Relaxed structures from a DFT study of the reaction SiH4(g) → SiH3* + H* (dissociative adsorption) at the two atoms of one dimer (bare Si and bare Si) on clean Si(001)-2×1, with one Ga atom in the nearest like top site that isn't bonded to the site

They can include metastable forms and reference structures, such as a clean host or a free molecule. Learned potentials proposed many of the starting structures, and made any amorphous part.

A slab (GaH36Si112, net moment 1 μB), relaxed in r2SCAN+rVV10 with the first 64 atoms held:
149
Lattice="15.3748 0 0 0 15.3748 0 0 0 25" pbc="T T F"
H 1.922 0.789 6
H 5.766 0.789 6
H 9.609 0.789 6
H 13.453 0.789 6
H 1.922 3.055 6
H 5.766 3.055 6
H 9.609 3.055 6
H 13.453 3.055 6
H 1.922 4.633 6
H 5.766 4.633 6
H 9.609 4.633 6
H 13.453 4.633 6
H 1.922 6.899 6
H 5.766 6.899 6
H 9.609 6.899 6
H 13.453 6.899 6
H 1.922 8.476 6
H 5.766 8.476 6
H 9.609 8.476 6
H 13.453 8.476 6
H 1.922 10.742 6
H 5.766 10.742 6
H 9.609 10.742 6
H 13.453 10.742 6
H 1.922 12.32 6
H 5.766 12.32 6
H 9.609 12.32 6
H 13.453 12.32 6
H 1.922 14.586 6
H 5.766 14.586 6
H 9.609 14.586 6
H 13.453 14.586 6
Si 1.922 1.922 6.968
Si 5.766 1.922 6.968
Si 9.609 1.922 6.968
Si 13.453 1.922 6.968
Si 1.922 5.766 6.968
Si 5.766 5.766 6.968
Si 9.609 5.766 6.968
Si 13.453 5.766 6.968
Si 1.922 9.609 6.968
Si 5.766 9.609 6.968
Si 9.609 9.609 6.968
Si 13.453 9.609 6.968
Si 1.922 13.453 6.968
Si 5.766 13.453 6.968
Si 9.609 13.453 6.968
Si 13.453 13.453 6.968
Si 0 1.922 8.327
Si 3.844 1.922 8.327
Si 7.687 1.922 8.327
Si 11.531 1.922 8.327
Si 0 5.766 8.327
Si 3.844 5.766 8.327
Si 7.687 5.766 8.327
Si 11.531 5.766 8.327
Si 0 9.609 8.327
Si 3.844 9.609 8.327
Si 7.687 9.609 8.327
Si 11.531 9.609 8.327
Si 0 13.453 8.327
Si 3.844 13.453 8.327
Si 7.687 13.453 8.327
Si 11.531 13.453 8.327
Si 7.674 0 9.69
Si 11.585 0.002 9.691
Si 3.866 3.841 9.683
Si 7.641 3.844 9.69
Si 11.553 3.844 9.691
Si 15.317 3.844 9.682
Si 3.9 7.693 9.668
Si 7.674 7.687 9.688
Si 11.584 7.685 9.689
Si 15.358 7.69 9.679
Si 3.858 11.533 9.684
Si 7.62 11.531 9.681
Si 11.547 11.53 9.688
Si 15.314 11.53 9.682
Si 3.896 15.369 9.674
Si 15.357 15.372 9.68
Si 1.9 3.842 10.939
Si 1.952 7.69 10.93
Si 1.894 11.53 10.944
Si 9.573 11.529 10.94
Si 1.946 15.372 10.94
Si 9.634 0.014 10.972
Si 9.593 3.844 10.967
Si 9.634 7.674 10.969
Si 5.747 3.841 11.135
Si 13.436 3.846 11.144
Si 5.78 7.706 11.116
Si 13.482 7.693 11.13
Si 5.733 11.533 11.14
Si 13.429 11.529 11.141
Si 5.779 15.357 11.12
Si 13.484 15.37 11.134
Si 1.928 5.768 12.249
Si 1.918 1.919 12.265
Si 9.637 1.939 12.32
Si 9.635 5.752 12.316
Si 1.927 9.607 12.26
Si 9.604 9.611 12.28
Si 9.605 13.446 12.277
Si 1.919 13.453 12.27
Si 5.731 1.896 12.514
Si 13.467 1.911 12.538
Si 5.721 5.789 12.505
Si 13.469 5.783 12.539
Si 5.753 9.614 12.545
Si 13.463 9.607 12.547
Si 13.46 13.449 12.546
Si 5.761 13.451 12.554
Si 3.728 1.809 13.798
Si 7.724 1.871 13.79
Si 11.468 1.86 13.816
Si 0.108 2.029 13.8
Si 0.136 5.677 13.762
Si 7.712 5.809 13.777
Si 11.465 5.835 13.813
Si 3.726 5.898 13.794
Si 3.732 9.489 13.805
Si 11.435 9.517 13.803
Si 0.132 9.698 13.778
Si 7.772 9.756 13.812
Si 0.105 13.343 13.809
Si 7.785 13.315 13.819
Si 11.435 13.548 13.802
Si 3.731 13.557 13.806
Si 0.99 0 14.541
Si 2.862 3.856 14.511
Si 8.693 7.76 14.499
Si 2.852 11.52 14.527
Si 10.54 11.533 14.544
Si 8.733 15.302 14.512
Ga 8.673 3.845 14.713
Si 0.947 7.685 14.685
Si 11.049 3.848 14.99
Si 10.943 0.004 15.23
Si 0.639 3.865 15.227
Si 10.9 7.686 15.22
Si 0.629 11.511 15.243
Si 3.214 -0.001 15.264
Si 3.262 7.689 15.314
Si 8.312 11.531 15.289
H 13.639 6.441 16.251
H 13.667 8.927 16.337
H 0.348 7.662 16.393
Si 14.227 7.659 16.836
H 14.309 7.608 18.312

A slab (GaH36Si112, net moment 1 μB), relaxed in r2SCAN+rVV10 with the first 64 atoms held:
149
Lattice="15.3748 0 0 0 15.3748 0 0 0 25" pbc="T T F"
H 1.922 0.789 6
H 5.766 0.789 6
H 9.609 0.789 6
H 13.453 0.789 6
H 1.922 3.055 6
H 5.766 3.055 6
H 9.609 3.055 6
H 13.453 3.055 6
H 1.922 4.633 6
H 5.766 4.633 6
H 9.609 4.633 6
H 13.453 4.633 6
H 1.922 6.899 6
H 5.766 6.899 6
H 9.609 6.899 6
H 13.453 6.899 6
H 1.922 8.476 6
H 5.766 8.476 6
H 9.609 8.476 6
H 13.453 8.476 6
H 1.922 10.742 6
H 5.766 10.742 6
H 9.609 10.742 6
H 13.453 10.742 6
H 1.922 12.32 6
H 5.766 12.32 6
H 9.609 12.32 6
H 13.453 12.32 6
H 1.922 14.586 6
H 5.766 14.586 6
H 9.609 14.586 6
H 13.453 14.586 6
Si 1.922 1.922 6.968
Si 5.766 1.922 6.968
Si 9.609 1.922 6.968
Si 13.453 1.922 6.968
Si 1.922 5.766 6.968
Si 5.766 5.766 6.968
Si 9.609 5.766 6.968
Si 13.453 5.766 6.968
Si 1.922 9.609 6.968
Si 5.766 9.609 6.968
Si 9.609 9.609 6.968
Si 13.453 9.609 6.968
Si 1.922 13.453 6.968
Si 5.766 13.453 6.968
Si 9.609 13.453 6.968
Si 13.453 13.453 6.968
Si 0 1.922 8.327
Si 3.844 1.922 8.327
Si 7.687 1.922 8.327
Si 11.531 1.922 8.327
Si 0 5.766 8.327
Si 3.844 5.766 8.327
Si 7.687 5.766 8.327
Si 11.531 5.766 8.327
Si 0 9.609 8.327
Si 3.844 9.609 8.327
Si 7.687 9.609 8.327
Si 11.531 9.609 8.327
Si 0 13.453 8.327
Si 3.844 13.453 8.327
Si 7.687 13.453 8.327
Si 11.531 13.453 8.327
Si 7.677 0.001 9.691
Si 11.583 0.003 9.69
Si 3.875 3.845 9.69
Si 7.643 3.844 9.694
Si 11.55 3.843 9.688
Si 15.318 3.843 9.677
Si 3.899 7.691 9.672
Si 7.657 7.686 9.682
Si 11.572 7.684 9.687
Si 15.358 7.69 9.68
Si 3.871 11.53 9.688
Si 7.629 11.531 9.686
Si 11.549 11.535 9.682
Si 15.318 11.533 9.677
Si 3.896 15.368 9.671
Si 15.354 15.372 9.684
Si 1.898 3.842 10.934
Si 1.951 7.69 10.937
Si 1.896 11.532 10.936
Si 9.587 11.538 10.946
Si 1.949 15.372 10.939
Si 9.638 0.021 10.976
Si 9.597 3.846 10.969
Si 9.615 7.676 10.956
Si 13.436 3.837 11.132
Si 5.771 7.701 11.127
Si 13.473 7.692 11.121
Si 13.431 11.541 11.128
Si 5.777 15.354 11.116
Si 13.478 15.372 11.14
Si 5.756 3.852 11.154
Si 5.746 11.519 11.154
Si 1.918 1.921 12.262
Si 9.632 1.945 12.324
Si 1.923 5.764 12.258
Si 9.557 5.759 12.307
Si 1.928 9.612 12.264
Si 9.545 9.61 12.256
Si 1.92 13.45 12.266
Si 9.607 13.457 12.288
Si 5.731 1.889 12.508
Si 13.459 1.915 12.545
Si 5.763 5.796 12.543
Si 13.473 5.777 12.519
Si 13.473 9.615 12.52
Si 5.79 9.601 12.569
Si 5.764 13.449 12.551
Si 13.453 13.449 12.552
Si 11.427 9.613 13.735
Si 3.729 1.807 13.795
Si 7.719 1.857 13.782
Si 11.459 1.862 13.825
Si 0.106 2.028 13.795
Si 0.11 5.656 13.788
Si 11.451 5.732 13.759
Si 3.736 5.882 13.793
Si 7.745 5.937 13.836
Si 3.745 9.501 13.799
Si 7.82 9.596 13.832
Si 0.111 9.722 13.794
Si 0.106 13.343 13.803
Si 7.78 13.315 13.826
Si 3.735 13.555 13.803
Si 11.432 13.559 13.823
Si 0.989 -0.001 14.534
Si 2.862 3.847 14.524
Si 0.993 7.688 14.517
Si 2.853 11.525 14.538
Si 10.46 11.572 14.546
Si 8.73 15.3 14.522
Ga 8.535 3.884 14.706
Si 10.469 7.677 14.654
Si 10.932 3.823 14.996
Si 8.254 11.477 15.231
Si 10.943 0.014 15.25
Si 0.634 3.845 15.251
Si 3.207 7.69 15.256
Si 8.202 7.753 15.293
Si 0.625 11.529 15.266
Si 3.212 15.372 15.26
H 13.579 7.689 15.902
H 11.198 7.688 16.402
Si 12.602 7.781 17.01
H 12.657 9.09 17.692
H 12.708 6.638 17.941

A slab (GaH36Si112, net moment 1 μB), relaxed in r2SCAN+rVV10 with the first 64 atoms held:
149
Lattice="15.3748 0 0 0 15.3748 0 0 0 25" pbc="T T F"
H 1.922 0.789 6
H 5.766 0.789 6
H 9.609 0.789 6
H 13.453 0.789 6
H 1.922 3.055 6
H 5.766 3.055 6
H 9.609 3.055 6
H 13.453 3.055 6
H 1.922 4.633 6
H 5.766 4.633 6
H 9.609 4.633 6
H 13.453 4.633 6
H 1.922 6.899 6
H 5.766 6.899 6
H 9.609 6.899 6
H 13.453 6.899 6
H 1.922 8.476 6
H 5.766 8.476 6
H 9.609 8.476 6
H 13.453 8.476 6
H 1.922 10.742 6
H 5.766 10.742 6
H 9.609 10.742 6
H 13.453 10.742 6
H 1.922 12.32 6
H 5.766 12.32 6
H 9.609 12.32 6
H 13.453 12.32 6
H 1.922 14.586 6
H 5.766 14.586 6
H 9.609 14.586 6
H 13.453 14.586 6
Si 1.922 1.922 6.968
Si 5.766 1.922 6.968
Si 9.609 1.922 6.968
Si 13.453 1.922 6.968
Si 1.922 5.766 6.968
Si 5.766 5.766 6.968
Si 9.609 5.766 6.968
Si 13.453 5.766 6.968
Si 1.922 9.609 6.968
Si 5.766 9.609 6.968
Si 9.609 9.609 6.968
Si 13.453 9.609 6.968
Si 1.922 13.453 6.968
Si 5.766 13.453 6.968
Si 9.609 13.453 6.968
Si 13.453 13.453 6.968
Si 0 1.922 8.327
Si 3.844 1.922 8.327
Si 7.687 1.922 8.327
Si 11.531 1.922 8.327
Si 0 5.766 8.327
Si 3.844 5.766 8.327
Si 7.687 5.766 8.327
Si 11.531 5.766 8.327
Si 0 9.609 8.327
Si 3.844 9.609 8.327
Si 7.687 9.609 8.327
Si 11.531 9.609 8.327
Si 0 13.453 8.327
Si 3.844 13.453 8.327
Si 7.687 13.453 8.327
Si 11.531 13.453 8.327
Si 7.679 0 9.689
Si 11.585 0.001 9.691
Si 3.865 3.844 9.686
Si 7.64 3.844 9.687
Si 11.552 3.843 9.688
Si 15.312 3.844 9.679
Si 3.9 7.692 9.672
Si 7.678 7.687 9.689
Si 11.586 7.687 9.689
Si 15.355 7.691 9.681
Si 3.858 11.531 9.685
Si 7.621 11.531 9.679
Si 11.547 11.531 9.687
Si 15.311 11.531 9.682
Si 3.901 15.37 9.672
Si 15.356 15.372 9.682
Si 1.892 3.844 10.936
Si 1.95 7.692 10.933
Si 1.889 11.53 10.943
Si 9.573 11.531 10.937
Si 1.951 15.372 10.935
Si 9.637 0.014 10.974
Si 9.591 3.842 10.961
Si 9.638 7.675 10.97
Si 5.749 3.843 11.136
Si 13.433 3.843 11.143
Si 5.784 7.703 11.118
Si 13.483 7.693 11.137
Si 5.736 11.53 11.14
Si 13.427 11.531 11.142
Si 5.785 15.359 11.118
Si 13.482 15.369 11.138
Si 1.922 1.92 12.26
Si 9.634 1.939 12.313
Si 9.64 5.749 12.305
Si 1.92 5.77 12.256
Si 1.926 9.607 12.269
Si 9.608 9.615 12.276
Si 9.605 13.446 12.277
Si 1.925 13.454 12.267
Si 5.744 1.899 12.513
Si 13.46 1.91 12.542
Si 5.742 5.789 12.513
Si 13.461 5.777 12.54
Si 5.768 9.609 12.548
Si 5.768 13.451 12.547
Si 13.458 9.613 12.551
Si 13.457 13.449 12.553
Si 3.737 1.807 13.788
Si 7.738 1.886 13.786
Si 11.456 1.864 13.817
Si 0.111 2.022 13.793
Si 0.11 5.662 13.792
Si 7.745 5.801 13.771
Si 11.458 5.827 13.813
Si 3.732 5.882 13.785
Si 3.743 9.497 13.803
Si 11.431 9.521 13.808
Si 0.112 9.714 13.807
Si 7.786 9.75 13.816
Si 0.113 13.346 13.807
Si 7.784 13.312 13.818
Si 11.429 13.544 13.808
Si 3.744 13.561 13.798
Si 1.005 -0.001 14.536
Si 2.86 3.844 14.511
Si 0.998 7.685 14.539
Si 8.725 7.757 14.507
Si 2.868 11.53 14.537
Si 8.721 15.305 14.512
Si 10.524 11.532 14.55
Ga 8.626 3.843 14.826
Si 11.027 3.847 14.993
Si 10.929 0.005 15.229
Si 0.641 3.843 15.242
Si 10.933 7.683 15.229
Si 3.232 0 15.261
Si 3.226 7.682 15.267
Si 0.647 11.53 15.259
Si 8.295 11.53 15.298
H 5.572 4.16 16.183
H 7.922 3.877 16.714
Si 6.614 4.496 17.18
H 6.824 5.954 17.284
H 6.327 3.877 18.494
